Relaxed crystal structures

Cs2MnSnTe4 (Fddd), relaxed in PBE:
{"group": "Fddd", "origin": 2, "cell": {"a": 6.844, "b": 15.798, "c": 26.154}, "sites": [["Cs", "16g", 0.125, 0.125, 0.4404], ["Mn", "8a", 0.125, 0.125, 0.125], ["Sn", "8b", 0.125, 0.125, 0.625], ["Te", "32h", 0.1278, 0.2784, 0.935]]}

MnSnO3 (R-3), relaxed in PBE:
{"group": "R-3", "cell": {"a": 5.414, "c": 14.645}, "sites": [["Mn", "6c", 0, 0, 0.3627], ["Sn", "6c", 0, 0, 0.1511], ["O", "18f", 0.3083, 0.0129, 0.2468]]}

CsMn2SnO6 (Pm), relaxed in PBE:
{"group": "Pm", "cell": {"a": 5.201, "b": 14.499, "c": 5.248, "beta": 118.18}, "sites": [["Cs", "1a", 0, 0, 0], ["Cs", "1b", 0.0154, 0.5, 0.7271], ["Mn", "2c", 0.335, 0.2482, 0.0087], ["Mn", "2c", 0.6665, 0.2486, 0.6768], ["Sn", "2c", 0.9984, 0.2502, 0.3485], ["O", "2c", 0.3542, 0.3172, 0.6968], ["O", "2c", 0.3547, 0.182, 0.3515], ["O", "2c", 0.6479, 0.1812, 0.9943], ["O", "2c", 0.6778, 0.324, 0.3851], ["O", "2c", 0.9648, 0.1754, 0.672], ["O", "2c", 0.9988, 0.3152, 0.9919]]}

CsMn2SnS6 (Cmcm), relaxed in PBE:
{"group": "Cmcm", "cell": {"a": 10.657, "b": 6.169, "c": 16.942}, "sites": [["Cs", "4c", 0, 0.6982, 0.25], ["Sn", "4a", 0, 0, 0], ["Mn", "8e", 0.3336, 0, 0], ["S", "8f", 0, 0.3658, 0.0773], ["S", "16h", 0.3162, 0.3164, 0.0775]]}

Na2MnSnS4 (P2/m), relaxed in PBE:
{"group": "P2/m", "cell": {"a": 6.577, "b": 3.748, "c": 7.021, "beta": 108.14}, "sites": [["Mn", "1a", 0, 0, 0], ["Sn", "1e", 0.5, 0.5, 0], ["Na", "1f", 0, 0.5, 0.5], ["Na", "1g", 0.5, 0, 0.5], ["S", "2m", 0.7426, 0, 0.2212], ["S", "2n", 0.2299, 0.5, 0.2041]]}

NaMnSn2S6 (P312), relaxed in PBE:
{"group": "P312", "cell": {"a": 6.301, "c": 7.02}, "sites": [["Mn", "1a", 0, 0, 0], ["Sn", "1c", "1/3", "2/3", 0], ["Sn", "1e", "2/3", "1/3", 0], ["Na", "1d", "1/3", "2/3", 0.5], ["S", "6l", 0.3011, -0.0002, 0.1979]]}

LiMnSn2S6 (C2/m), relaxed in PBE:
{"group": "C2/m", "cell": {"a": 6.272, "b": 11.039, "c": 6.777, "beta": 110.71}, "sites": [["Mn", "2a", 0, 0, 0], ["Sn", "4g", 0, 0.3369, 0], ["Li", "2d", 0, 0.5, 0.5], ["S", "4i", 0.7803, 0, 0.2217], ["S", "8j", 0.2333, 0.1491, 0.2163]]}

LiMnSnS4 (Imma), relaxed in PBE:
{"group": "Imma", "cell": {"a": 7.499, "b": 7.047, "c": 10.469}, "sites": [["Mn", "4a", 0, 0, 0], ["Sn", "4d", 0.25, 0.25, 0.75], ["Li", "4e", 0, 0.25, 0.3799], ["S", "8h", 0, 0.0051, 0.2221], ["S", "8i", 0.2136, 0.25, -0.0027]]}

Mn2Co4SnSb (I41/amd), relaxed in PBE:
{"group": "I4_1/amd", "origin": 1, "cell": {"a": 5.998, "c": 12.007}, "sites": [["Sn", "4a", 0, 0, 0], ["Sb", "4b", 0, 0, 0.5], ["Mn", "8e", 0, 0, 0.2476], ["Co", "16f", 0.2548, 0.25, 0.125]]}
